Relaxed point defects in LaMgGeSi (I41/amd)

Each is one defect in a periodic cell, named by the atoms that it adds and removes. Nearby atoms may have rearranged, and its site needn't be the most stable one. Unless it was free, the lattice is the bulk crystal's, which may come from another functional.

One interstitial C atom (CGe16La16Mg16Si16), relaxed in r2SCAN with the lattice free:
65
Lattice="-8.7384 0.0004 0.0002 -8.738 -8.738 0 -19.6612 -15.291 18.64" pbc="T T T"
Si -13.115 -5.459 0.481
Si -8.733 -5.459 0.48
Si -8.732 -1.066 0.481
Si -4.376 -1.067 0.482
La -15.291 -7.629 1.753
La -10.921 -7.631 1.774
La -6.553 -3.263 1.778
La -10.922 -3.26 2.021
Ge -17.432 -9.769 2.85
Ge -13.154 -5.492 2.849
Ge -8.693 -5.49 2.848
Ge -13.152 -9.771 2.85
Mg -21.797 -12 4.637
C -19.66 -12 4.639
Mg -17.523 -12 4.636
Mg -19.66 -9.863 4.643
Mg -15.29 -9.82 4.641
Mg -13.097 -7.631 4.64
Mg -8.741 -7.631 4.638
Mg -10.921 -5.399 4.642
Mg -6.552 -5.438 4.639
Ge -17.429 -9.772 6.429
Ge -13.15 -9.771 6.43
Ge -13.152 -5.494 6.43
Ge -8.692 -5.493 6.428
La -19.658 -12.001 7.258
La -15.291 -12 7.504
La -15.289 -7.631 7.526
La -10.922 -7.631 7.5
Si -21.856 -14.194 8.797
Si -17.464 -14.193 8.796
Si -17.464 -9.81 8.798
Si -13.118 -9.812 8.799
Si -24.029 -14.184 9.819
Si -19.661 -14.177 9.779
Si -19.661 -9.821 9.784
Si -15.291 -9.811 9.82
La -26.212 -16.369 11.101
La -21.846 -16.371 11.1
La -21.839 -12 11.08
La -17.481 -12 11.08
Ge -28.4 -18.555 12.173
Ge -24.031 -18.549 12.197
Ge -24.031 -14.188 12.195
Ge -19.66 -14.181 12.167
Mg -26.216 -18.562 13.956
Mg -21.844 -18.56 13.964
Mg -24.024 -16.371 13.968
Mg -19.668 -16.372 13.962
Mg -21.844 -14.181 13.954
Mg -17.477 -14.18 13.95
Mg -19.666 -11.999 13.954
Mg -15.287 -12 13.965
Ge -28.4 -18.555 15.746
Ge -24.033 -14.186 15.724
Ge -19.656 -14.186 15.721
Ge -24.026 -18.554 15.751
La -30.582 -20.732 16.838
La -26.215 -20.74 16.819
La -26.214 -16.367 16.818
La -21.844 -16.375 16.838
Si -32.766 -22.922 18.1
Si -28.393 -22.923 18.099
Si -28.403 -18.555 18.134
Si -24.021 -18.555 18.139
